Relaxed crystal structures

AlSi2O5F (P-1), relaxed in r2SCAN+rVV10:
{"group": "P-1", "cell": {"a": 5.07, "b": 5.074, "c": 9.235, "alpha": 85.89, "beta": 100.57, "gamma": 118.87}, "sites": [["Al", "2i", 0.6712, 0.3291, 0.0002], ["Si", "2i", 0.7457, 0.9966, 0.2961], ["Si", "2i", 0.0914, 0.6531, 0.2969], ["O", "2i", 0.6478, -0.002, 0.1167], ["O", "2i", 0.0356, 0.6109, 0.1172], ["O", "2i", 0.4459, 0.7608, 0.3623], ["O", "2i", 0.8733, 0.331, 0.3609], ["O", "2i", 1.0094, 0.9026, 0.3399], ["F", "2i", 0.4224, 0.3888, 0.107]]}

CsZnAlF6 (Imma), relaxed in r2SCAN+rVV10:
{"group": "Imma", "cell": {"a": 7.053, "b": 7.196, "c": 10.071}, "sites": [["Cs", "4e", 0, 0.25, 0.6186], ["Zn", "4a", 0, 0, 0], ["Al", "4c", 0.25, 0.25, 0.25], ["F", "4e", 0, 0.25, 0.918], ["F", "4e", 0, 0.25, 0.2947], ["F", "16j", 0.2119, 0.0732, 0.1279]]}

RbZnAlF6 (Imma), relaxed in r2SCAN+rVV10:
{"group": "Imma", "cell": {"a": 7.035, "b": 7.085, "c": 9.949}, "sites": [["Rb", "4e", 0, 0.25, 0.6181], ["Zn", "4a", 0, 0, 0], ["Al", "4c", 0.25, 0.25, 0.25], ["F", "4e", 0, 0.25, 0.9116], ["F", "4e", 0, 0.25, 0.2905], ["F", "16j", 0.218, 0.0704, 0.1258]]}

RbZnAlF6 (Pnma), relaxed in r2SCAN+rVV10:
{"group": "Pnma", "cell": {"a": 6.908, "b": 7.017, "c": 9.793}, "sites": [["Rb", "4c", 0.0208, 0.25, 0.3746], ["Zn", "4c", 0.2022, 0.25, 0.7333], ["Al", "4a", 0, 0, 0], ["F", "4c", 0.057, 0.25, 0.0265], ["F", "4c", 0.438, 0.25, 0.8414], ["F", "8d", 0.1234, 0.0044, 0.839], ["F", "8d", 0.2239, 0.5576, 0.0829]]}

AlPO4 (R-3), relaxed in r2SCAN+rVV10:
{"group": "R-3", "cell": {"a": 5.286, "c": 21.602}, "sites": [["Al", "6c", 0, 0, 0.4075], ["P", "6c", 0, 0, 0.2566], ["O", "6c", 0, 0, 0.3273], ["O", "18f", 0.5504, 0.5277, 0.1004]]}

AlPO4 (P-1), no spin, relaxed in r2SCAN+rVV10:
{"group": "P-1", "cell": {"a": 5.295, "b": 5.296, "c": 7.026, "alpha": 77.33, "beta": 97.76, "gamma": 120.3}, "sites": [["Al", "2i", 0.8382, 0.0962, 0.2382], ["P", "2i", 0.1749, 0.7723, 0.2373], ["O", "2i", 0.8244, 0.1479, 0.9846], ["O", "2i", 0.4835, 0.8512, 0.3177], ["O", "2i", 0.9693, 0.4414, 0.3006], ["O", "2i", 0.0699, 0.9473, 0.32]]}

AlPO4 (P-1), relaxed in r2SCAN+rVV10:
{"group": "P-1", "cell": {"a": 5.295, "b": 5.296, "c": 7.026, "alpha": 77.33, "beta": 97.77, "gamma": 120.3}, "sites": [["Al", "2i", 0.8383, 0.0964, 0.2382], ["P", "2i", 0.175, 0.7723, 0.2373], ["O", "2i", 0.8245, 0.1481, 0.9846], ["O", "2i", 0.4836, 0.8513, 0.3176], ["O", "2i", 0.9695, 0.4415, 0.3007], ["O", "2i", 0.0701, 0.9475, 0.32]]}
